Relaxed surfaces of CaBi2Mn3O11 (Pn-3)

Miller indices refer to the conventional cell with roughly a = 9.1 Å. A slab's termination, or an adsorbate's site, needn't be the most stable one. Unless it was free, the lattice is the bulk crystal's, which may come from another functional.

A (111) slab (16 Bi, 8 Ca, 24 Mn and 88 O atoms, net moment 60 μB), relaxed in r2SCAN:
136
Lattice="12.8066 0 0 6.4033 11.0909 0 0 0 26.1439" pbc="T T F"
O 12.459 2.095 6.936
O 4.646 5.957 7.155
O 5.323 1.215 7.253
O 9.167 3.87 7.279
O 10.513 6.087 8.265
O 14.99 6.077 8.334
O 12.879 10.047 8.315
Mn 5.51 0.274 8.489
Mn 9.876 4.6 8.462
Mn 3.822 6.198 8.461
Bi 8.37 9.605 8.705
Bi 16.981 10.156 8.72
Bi 12.979 2.31 8.772
O 1.999 3.365 8.94
O 8.826 0.238 9.02
O 8.225 7.487 8.966
O 17.024 7.581 9.342
O 10.51 10.946 9.323
O 10.945 3.607 9.365
O 1.366 0.732 9.487
O 11.476 0.825 9.537
O 6.376 9.503 9.451
O 4.03 4.928 9.555
O 6.432 1.048 9.675
Bi 6.415 3.668 9.695
O 8.731 4.986 9.652
O 10.598 8.317 9.808
O 14.721 8.845 9.828
Mn 14.829 4.881 9.95
O 13.058 5.09 9.871
Mn 9.579 6.827 9.969
Mn 13.961 10.483 9.986
Ca 12.808 7.421 10.289
Ca 3.103 1.87 10.507
Ca 6.433 7.427 10.517
Ca 9.645 1.799 10.592
O 16.929 9.73 10.919
O 8.728 9.774 10.898
O 12.734 2.69 10.97
Mn 11.791 4.343 11.034
O 14.978 6.504 11.039
Mn 15.969 8.06 11.006
O 12.496 9.707 11.042
Mn 10.656 9.805 10.999
O 5.031 2.925 11.119
O 6.39 5.237 11.103
O 10.948 5.984 11.063
Bi 6.441 10.996 11.15
O 7.727 2.889 11.15
O 8.25 0.072 11.528
O 2.313 3.913 11.469
O 8.611 7.09 11.476
O 4.201 0.318 11.957
O 10.426 3.506 12.04
O 4.555 7.285 12.004
O 1.809 1.462 12.376
O 6.74 8.76 12.373
O 10.651 0.872 12.462
O 12.769 4.724 12.516
Mn 8.595 8.667 12.532
O 15.162 8.716 12.494
O 10.489 8.771 12.474
Bi 6.298 1.672 12.566
Mn 13.798 3.118 12.567
Bi 8.152 4.648 12.555
Bi 4.673 4.723 12.562
Mn 16.049 10.408 12.577
O 12.834 7.392 12.674
O 6.387 3.685 13.434
Mn 3.154 0.717 13.483
Mn 10.609 2.431 13.548
O 6.456 6.367 13.545
Bi 11.066 6.414 13.541
Mn 5.42 7.983 13.494
Bi 12.914 9.4 13.532
O 8.722 2.337 13.619
O 4.044 2.399 13.568
Bi 14.547 6.344 13.553
O 17.403 9.634 13.639
O 8.544 10.24 13.588
O 12.478 2.339 13.699
O 8.795 7.596 14.042
O 14.637 3.815 14.071
O 15.043 10.772 14.096
O 10.621 3.999 14.612
O 10.931 11.048 14.575
O 16.922 7.2 14.651
Bi 12.899 0.191 14.772
O 11.505 8.173 14.936
O 2.262 1.366 15.013
O 8.291 5.111 15.009
O 12.851 5.833 15.004
Mn 7.427 6.744 15.028
O 14.191 8.174 14.997
O 6.716 1.338 15.059
Mn 8.548 1.293 15.09
Mn 3.205 2.992 15.083
O 4.199 4.612 15.052
O 6.476 8.38 15.062
O 10.487 1.323 15.171
Ca 9.625 9.315 15.437
Ca 16.139 9.237 15.54
Ca 12.798 3.639 15.594
Ca 6.413 3.644 15.811
Mn 9.644 4.261 16.128
Mn 4.428 6.186 16.143
Mn 5.15 0.623 16.153
O 4.509 2.281 16.206
O 6.182 5.96 16.175
O 8.611 2.763 16.276
O 7.756 10.236 16.305
O 10.468 6.102 16.437
Bi 12.804 7.408 16.411
O 12.678 10.021 16.483
O 17.857 10.372 16.531
O 15.241 6.183 16.61
O 8.66 0.118 16.735
O 12.909 1.53 16.675
O 8.229 7.524 16.744
O 2.197 3.495 16.759
O 11.005 3.566 17.11
O 10.248 10.917 17.12
O 4.55 7.716 17.241
Bi 6.3 8.876 17.212
Bi 10.86 1.433 17.341
Mn 15.445 4.849 17.635
Mn 9.309 6.486 17.631
Mn 13.661 10.825 17.593
O 4.287 4.955 17.72
Bi 1.885 0.506 17.806
O 6.295 1.06 17.772
O 8.686 4.972 17.784
O 7.105 9.909 18.791
O 9.991 7.169 18.864
O 13.868 9.947 18.872
O 14.695 5.057 18.99
